Relaxed surfaces of GdN (Fm-3m)

Miller indices refer to the conventional cell with roughly a = 5.0 Å. A slab's termination, or an adsorbate's site, needn't be the most stable one. Unless it was free, the lattice is the bulk crystal's, which may come from another functional.

A (100) slab (6 Gd and 6 N atoms, net moment 42 μB), relaxed in r2SCAN:
12
Lattice="3.517 0 0 0 3.517 0 0 0 27.8545" pbc="T T F"
Gd 0 0 7.771
N 1.758 1.758 7.845
N 0 0 10.153
Gd 1.758 1.758 10.193
Gd 0 0 12.686
N 1.758 1.758 12.702
N 0 0 15.153
Gd 1.758 1.758 15.168
Gd 0 0 17.662
N 1.758 1.758 17.702
N 0 0 20.01
Gd 1.758 1.758 20.083

A (310) slab (13 Gd and 13 N atoms, net moment 91 μB), relaxed in r2SCAN:
26
Lattice="4.9738 0 0 0 7.8642 0 0 0 24.8571" pbc="T T F"
Gd 0 0.242 7.774
N 2.487 0.252 7.874
N 0 2.317 8.649
Gd 2.487 2.398 8.609
Gd 0 4.637 9.361
N 2.487 4.649 9.445
Gd 2.487 7.023 9.901
N 0 7.086 9.9
N 2.487 1.596 10.846
Gd 0 1.546 10.885
N 0 3.979 11.606
Gd 2.487 3.97 11.695
Gd 0 6.291 12.429
N 2.487 6.291 12.429
Gd 2.487 0.748 13.162
N 0 0.739 13.251
N 2.487 3.122 14.011
Gd 0 3.172 13.972
N 0 5.497 14.957
Gd 2.487 5.559 14.956
N 2.487 0.07 15.412
Gd 0 0.082 15.496
Gd 2.487 2.32 16.248
N 0 2.402 16.209
N 2.487 4.466 16.983
Gd 0 4.477 17.083

A (210) slab (10 Gd and 10 N atoms, net moment 70 μB), relaxed in r2SCAN:
20
Lattice="4.9738 0 0 -2.4869 5.5609 0 0 0 25.4296" pbc="T T F"
Gd 0 0.186 7.814
N 2.487 0.182 7.927
Gd 2.487 2.166 8.939
N 0 2.088 8.953
Gd 0 4.408 9.783
N 2.487 4.505 9.776
Gd 0 1.104 11.085
N 2.487 1.145 11.072
N 0 3.362 12.176
Gd 2.487 3.352 12.201
Gd 0 5.546 13.228
N 2.487 5.535 13.254
Gd 0 2.232 14.344
N 2.487 2.191 14.357
Gd 2.487 4.489 15.646
N 0 4.392 15.653
N 0 1.248 16.477
Gd 2.487 1.171 16.491
N 2.487 3.154 17.503
Gd 0 3.15 17.615
